Relaxed structures: Pnma SrRuO3(010) on I41/a SrZnF4(001)

1 cell of SrRuO3(010) on 1 of SrZnF4(001), with [001] along [100]; the film is strained by −1.9% and −2.5% in the plane and +2.4% along its normal. The learned potential PET-MAD placed the film on the substrate, for up to three pairs of terminations. DFT then relaxed up to 6 Å on each side of the interface, with the rest of the substrate held and the rest of the film rigid, and the same atoms of each slab alone.

The interface (28 F, 18 O, 6 Ru, 13 Sr and 7 Zn atoms), relaxed in r2SCAN+rVV10:
72
Lattice="5.4266 0 0 0 5.4266 0 0 0 44.8" pbc="T T F"
F 4.369 1.279 6.934
F 1.059 4.148 6.935
Zn 5.425 0 7.833
Sr 2.713 2.712 7.888
F 1.378 0.928 8.832
F 4.059 4.487 8.84
F 4.037 1.826 9.801
F 1.401 3.589 9.806
Zn 0 2.714 10.777
Sr 2.713 5.425 10.762
F 0.899 1.335 11.763
F 4.529 4.092 11.764
F 3.623 1.348 12.664
F 1.803 4.079 12.664
Sr 0 0 13.666
Zn 2.713 2.713 13.666
F 1.348 1.803 14.669
F 4.079 3.623 14.669
F 4.079 0.91 15.551
F 1.348 4.517 15.551
Zn 2.713 0 16.554
Sr 0 2.713 16.554
F 1.803 1.366 17.556
F 3.623 4.061 17.556
F 4.517 1.366 18.439
F 0.91 4.061 18.439
Zn 0 0 19.442
Sr 2.713 2.713 19.442
F 1.366 0.91 20.444
F 4.061 4.517 20.444
F 4.176 1.806 21.244
F 1.411 3.56 21.441
Sr 2.729 0.035 22.309
Zn 5.385 2.718 22.453
F 4.644 4.312 23.282
F 1.225 1.631 23.565
F 4.021 1.614 23.813
F 1.846 4.209 24.349
Zn 2.736 2.648 24.879
Sr 5.395 0.189 25.389
F 2.454 0.943 25.818
F 4.391 3.351 25.801
O 0.48 1.764 27.527
O 0.962 4.526 27.508
Ru 4.818 3.373 27.845
Ru 2.1 0.695 27.859
O 3.68 4.965 27.969
O 3.26 2.23 28.097
O 1.783 0.635 29.797
Sr 4.774 0.813 29.76
O 5.124 3.399 29.791
Sr 2.124 3.548 29.764
O 3.227 2.246 31.542
O 3.67 4.958 31.546
Ru 2.097 0.668 31.782
Ru 4.803 3.38 31.778
O 0.516 1.805 31.984
O 0.952 4.522 32.003
Sr 4.826 0.524 33.74
O 2.394 0.665 33.74
Sr 2.077 3.238 33.74
O 4.508 3.379 33.74
O 0.58 1.844 35.519
O 0.896 4.557 35.519
Ru 2.095 0.646 35.75
Ru 4.808 3.359 35.75
O 3.294 2.161 35.981
O 3.609 4.874 35.981
O 1.795 0.626 37.76
Sr 4.79 0.767 37.76
O 5.108 3.339 37.76
Sr 2.112 3.48 37.76

The strained slab of Pnma SrRuO3(010) alone (18 O, 6 Ru and 6 Sr atoms), relaxed in r2SCAN+rVV10:
30
Lattice="5.4266 0 0 0 5.4266 0 0 0 24" pbc="T T F"
O 0.578 1.914 6.938
O 0.875 4.628 6.938
Ru 2.034 0.705 7.237
Ru 4.846 3.419 7.237
O 3.313 2.189 7.374
O 3.566 4.902 7.374
Sr 4.751 0.814 9.086
Sr 2.128 3.527 9.086
O 1.77 0.693 9.169
O 5.109 3.406 9.169
O 3.214 2.273 10.915
O 3.666 4.987 10.915
Ru 2.093 0.692 11.161
Ru 4.786 3.405 11.161
O 0.498 1.822 11.35
O 0.954 4.536 11.351
Sr 4.814 0.561 13.12
O 2.383 0.702 13.12
Sr 2.065 3.274 13.12
O 4.497 3.415 13.12
O 0.569 1.88 14.899
O 0.884 4.593 14.899
Ru 2.083 0.682 15.13
Ru 4.796 3.395 15.13
O 3.282 2.197 15.361
O 3.597 4.91 15.361
O 1.783 0.662 17.14
Sr 4.778 0.803 17.14
O 5.096 3.375 17.14
Sr 2.101 3.516 17.14

The interface (28 F, 18 O, 6 Ru, 13 Sr and 7 Zn atoms), relaxed in r2SCAN+rVV10:
72
Lattice="5.4266 0 0 0 5.4266 0 0 0 44.8" pbc="T T F"
F 4.369 1.279 6.771
F 1.059 4.148 6.772
Zn 5.425 0 7.67
Sr 2.713 2.712 7.725
F 1.378 0.928 8.669
F 4.059 4.487 8.677
F 4.037 1.826 9.638
F 1.401 3.589 9.643
Zn 0 2.714 10.614
Sr 2.713 5.425 10.599
F 0.899 1.335 11.6
F 4.529 4.092 11.601
F 3.623 1.348 12.501
F 1.803 4.079 12.501
Sr 0 0 13.503
Zn 2.713 2.713 13.503
F 1.348 1.803 14.506
F 4.079 3.623 14.506
F 4.079 0.91 15.389
F 1.348 4.517 15.389
Zn 2.713 0 16.391
Sr 0 2.713 16.391
F 1.803 1.366 17.393
F 3.623 4.061 17.393
F 4.517 1.366 18.276
F 0.91 4.061 18.276
Zn 0 0 19.279
Sr 2.713 2.713 19.279
F 1.366 0.91 20.281
F 4.061 4.517 20.281
F 1.367 3.669 21.139
F 3.928 1.906 21.344
Sr 2.658 0 22.24
Zn 5.401 2.849 22.164
F 0.801 1.373 23.038
F 4.64 4.313 23.119
F 1.922 4.282 24.247
Sr 0.052 0.21 25.092
F 3.198 1.275 25.177
F 0.544 2.509 25.576
Zn 2.456 2.995 25.716
F 3.906 4.229 26.09
O 0.196 0.233 27.698
O 2.42 2.815 27.709
Sr 2.729 0.301 27.806
Sr 5.319 3.021 27.849
O 3.809 4.459 29.537
O 4.23 1.732 29.563
Ru 5.402 0.179 29.703
Ru 2.656 2.883 29.733
O 1.543 1.298 29.928
O 1.081 4.012 29.887
Sr 2.659 0.052 31.737
O 5.144 0.163 31.722
Sr 5.405 2.765 31.734
O 2.918 2.895 31.723
O 1.472 1.369 33.461
O 1.157 4.083 33.461
Ru 5.385 0.172 33.691
Ru 2.671 2.885 33.691
O 4.186 1.687 33.922
O 3.87 4.4 33.922
O 0.258 0.152 35.701
Sr 2.689 0.293 35.701
O 2.372 2.865 35.701
Sr 5.367 3.006 35.701
O 4.186 1.687 37.481
O 3.87 4.4 37.481
Ru 5.385 0.172 37.711
Ru 2.671 2.885 37.711
O 1.472 1.369 37.942
O 1.157 4.083 37.942

The strained slab of Pnma SrRuO3(010) alone (18 O, 6 Ru and 6 Sr atoms), relaxed in r2SCAN+rVV10:
30
Lattice="5.4266 0 0 0 5.4266 0 0 0 24" pbc="T T F"
O 0.068 0.185 6.886
O 2.545 2.898 6.885
Sr 2.641 0.285 7.038
Sr 5.397 2.999 7.038
O 4.267 1.784 8.763
O 3.772 4.497 8.762
Ru 5.373 0.182 8.889
Ru 2.666 2.896 8.889
O 1.562 1.28 9.027
O 1.05 3.994 9.027
Sr 2.644 0.066 10.931
O 5.16 0.177 10.917
Sr 5.395 2.78 10.931
O 2.879 2.891 10.917
O 1.464 1.378 12.659
O 1.148 4.092 12.659
Ru 5.376 0.18 12.89
Ru 2.663 2.894 12.89
O 4.177 1.696 13.12
O 3.862 4.409 13.12
O 0.249 0.16 14.899
Sr 2.681 0.301 14.899
O 2.363 2.874 14.899
Sr 5.358 3.015 14.899
O 4.177 1.696 16.679
O 3.862 4.409 16.679
Ru 5.376 0.18 16.909
Ru 2.663 2.894 16.909
O 1.464 1.378 17.14
O 1.148 4.092 17.14
